Relaxed structures: Pa-3 PdAs2(100) on Fm-3m Au(111)

3 cells of PdAs2(100) on 15 of Au(111), with [011] along [10-1]; the film is strained by +2.6% and −1.2% in the plane and −0.1% along its normal. The learned potential PET-MAD placed the film on the substrate, for up to three pairs of terminations. DFT then relaxed up to 6 Å on each side of the interface, with the rest of the substrate held and the rest of the film rigid, and the same atoms of each slab alone.

The interface (48 As, 75 Au and 24 Pd atoms), relaxed in r2SCAN+rVV10:
147
Lattice="-8.722 0 0 4.361 -12.5892 0 0 0 35.84" pbc="T T F"
Au -4.359 -10.913 6.972
Au -1.452 -10.913 6.972
Au 1.455 -10.913 6.972
Au -2.906 -8.396 6.972
Au 0.002 -8.396 6.972
Au 2.909 -8.396 6.972
Au -4.359 -5.878 6.972
Au -1.452 -5.878 6.972
Au 1.455 -5.878 6.972
Au -5.813 -3.36 6.972
Au -2.906 -3.36 6.972
Au 0.002 -3.36 6.972
Au -7.267 -0.842 6.972
Au -4.359 -0.842 6.972
Au -1.452 -0.842 6.972
Au -2.907 -10.075 9.4
Au 0 -10.075 9.4
Au 2.908 -10.075 9.4
Au -4.361 -7.558 9.4
Au -1.453 -7.558 9.4
Au 1.454 -7.558 9.4
Au -5.814 -5.04 9.4
Au -2.907 -5.04 9.4
Au 0 -5.04 9.4
Au -7.268 -2.522 9.4
Au -4.361 -2.522 9.4
Au -1.454 -2.522 9.4
Au -5.814 -0.004 9.4
Au -2.907 -0.004 9.4
Au 0 -0.004 9.4
Au -2.907 -11.75 11.771
Au 0 -11.75 11.771
Au 2.907 -11.75 11.771
Au -4.361 -9.232 11.771
Au -1.454 -9.232 11.771
Au 1.454 -9.232 11.771
Au -5.815 -6.714 11.771
Au -2.907 -6.714 11.771
Au 0 -6.714 11.771
Au -4.361 -4.196 11.771
Au -1.454 -4.196 11.771
Au 1.454 -4.196 11.771
Au -5.815 -1.679 11.771
Au -2.907 -1.679 11.771
Au 0 -1.679 11.771
Au -4.355 -10.873 14.145
Au 1.478 -10.921 14.115
Au -5.813 -8.372 14.137
Au -2.908 -8.399 14.141
Au 0.029 -8.434 14.114
Au -4.364 -5.874 14.107
Au -1.429 -5.886 14.113
Au 1.43 -5.893 14.143
Au -0.006 -3.383 14.149
Au -5.819 -3.335 14.107
Au -2.902 -3.337 14.115
Au -1.428 -0.861 14.131
Au -7.275 -0.826 14.134
Au -4.375 -0.834 14.132
Au -1.476 -10.923 14.151
Au -1.347 -7.595 16.404
Au -5.821 -5.039 16.422
Au -2.845 -5.034 16.386
Au -2.93 -0.155 16.434
Au -4.389 -12.453 16.477
Au -0.043 -10.276 16.476
Au 2.942 -9.973 16.528
Au -4.363 -7.507 16.537
Au -7.33 -2.517 16.463
Au 1.485 -7.479 16.614
Au -4.339 -2.579 16.552
Au -1.418 -2.578 16.645
Au -5.827 -0.081 16.629
Au -2.912 -10.039 16.707
Au -0.008 -5.057 16.7
As 1.3 -9.3 18.57
As -7.401 -0.919 18.632
As 2.335 -12.454 18.725
As -2.093 -8.264 18.711
As -6.34 -4.095 18.696
As -3.13 -5.14 18.81
Pd 0.176 -3.062 19.235
Pd -4.196 -11.424 19.27
Pd 0.152 -11.425 19.257
Pd 0.142 -7.234 19.27
Pd -4.219 -7.244 19.365
Pd -4.201 -3.037 19.354
As -2.018 -10.376 19.886
As -5.373 -9.344 19.913
As -6.399 -6.182 19.921
As -0.989 -5.148 19.921
As -1.992 -1.99 19.866
As -5.342 -0.936 19.929
As 1.182 -11.469 21.55
As -7.539 -3.069 21.549
As -4.194 -12.453 21.566
As 0.151 -8.264 21.557
As -3.174 -7.268 21.623
As -4.2 -4.07 21.629
Pd -2.018 -9.379 22.245
Pd 2.342 -9.36 22.224
Pd -6.386 -5.176 22.246
Pd -6.367 -0.955 22.233
Pd -2.003 -0.979 22.226
Pd -1.99 -5.154 22.253
As -0.828 -11.453 22.91
As -4.206 -10.459 22.909
As -5.209 -7.265 22.924
As 0.164 -6.274 22.913
As -0.821 -3.053 22.91
As -4.194 -2.049 22.917
As 2.334 -12.537 24.549
As 1.321 -9.344 24.541
As -2.027 -8.34 24.549
As -3.04 -5.148 24.541
As -6.388 -4.144 24.549
As -7.401 -0.951 24.541
Pd -4.219 -11.461 25.222
Pd 0.165 -11.44 25.219
Pd 0.142 -7.264 25.222
Pd -4.196 -7.244 25.219
Pd -4.219 -3.068 25.222
Pd 0.165 -3.047 25.219
As -2.038 -10.358 25.877
As -5.376 -9.347 25.883
As -6.399 -6.162 25.877
As -1.015 -5.15 25.883
As -2.038 -1.965 25.877
As -5.376 -0.954 25.883
As 1.077 -11.384 27.638
As -3.284 -7.188 27.638
As -7.645 -2.991 27.638
As -4.264 -12.373 27.662
As 0.097 -8.176 27.662
As -4.264 -3.98 27.662
Pd -2.112 -9.322 28.107
Pd 2.32 -9.266 28.111
Pd -6.473 -5.126 28.107
Pd -2.041 -5.07 28.111
Pd -6.402 -0.874 28.111
Pd -2.112 -0.93 28.107
As -1.026 -11.365 28.843
As -4.274 -10.26 28.836
As -5.387 -7.169 28.843
As 0.087 -6.064 28.836
As -1.026 -2.973 28.843
As -4.274 -1.867 28.836

The strained slab of Pa-3 PdAs2(100) alone (48 As and 24 Pd atoms), relaxed in r2SCAN+rVV10:
72
Lattice="-8.722 0 0 4.361 -12.5892 0 0 0 24" pbc="T T F"
As 1.009 -9.113 6.947
As -3.352 -4.916 6.947
As -7.713 -0.72 6.947
As 2.148 -12.192 6.976
As -2.213 -7.995 6.976
As -6.574 -3.799 6.976
Pd -4.391 -11.264 7.705
Pd 0.004 -11.244 7.688
Pd -0.03 -7.067 7.705
Pd -4.357 -7.048 7.688
Pd -4.391 -2.871 7.705
Pd 0.004 -2.851 7.688
As -2.178 -10.152 8.109
As 3.141 -9.165 8.129
As -6.539 -5.955 8.109
As -1.22 -4.969 8.129
As -2.178 -1.759 8.109
As -5.581 -0.772 8.129
As -4.191 -12.48 9.832
As 1.206 -11.48 9.818
As 0.17 -8.284 9.832
As -3.155 -7.283 9.818
As -4.191 -4.088 9.832
As -7.516 -3.087 9.818
Pd -2.034 -9.378 10.511
Pd 2.36 -9.339 10.511
Pd -6.395 -5.181 10.511
Pd -2.001 -5.143 10.511
Pd -2.034 -0.985 10.511
Pd -6.362 -0.946 10.511
As -0.819 -11.451 11.168
As -4.197 -10.466 11.169
As -5.18 -7.255 11.168
As 0.165 -6.269 11.169
As -0.819 -3.058 11.168
As -4.197 -2.073 11.169
As 2.342 -12.539 12.82
As 1.329 -9.346 12.812
As -2.019 -8.342 12.82
As -3.032 -5.15 12.812
As -6.38 -4.146 12.82
As -7.393 -0.954 12.812
Pd -4.21 -11.463 13.494
Pd 0.174 -11.442 13.491
Pd 0.151 -7.266 13.494
Pd -4.188 -7.246 13.491
Pd -4.21 -3.07 13.494
Pd 0.174 -3.049 13.491
As -2.03 -10.36 14.148
As -6.391 -6.164 14.148
As -2.029 -1.967 14.148
As -5.367 -9.349 14.154
As -1.006 -5.152 14.154
As -5.367 -0.956 14.154
As -4.255 -12.374 15.933
As 1.086 -11.386 15.91
As 0.106 -8.178 15.933
As -3.276 -7.19 15.91
As -4.255 -3.982 15.933
As -7.636 -2.993 15.91
Pd -2.103 -9.325 16.379
Pd 2.329 -9.268 16.382
Pd -6.464 -5.128 16.379
Pd -2.033 -5.072 16.382
Pd -6.394 -0.876 16.382
Pd -2.103 -0.932 16.379
As -1.017 -11.367 17.114
As -4.265 -10.262 17.107
As -5.378 -7.171 17.114
As 0.096 -6.066 17.107
As -1.017 -2.974 17.114
As -4.265 -1.869 17.107
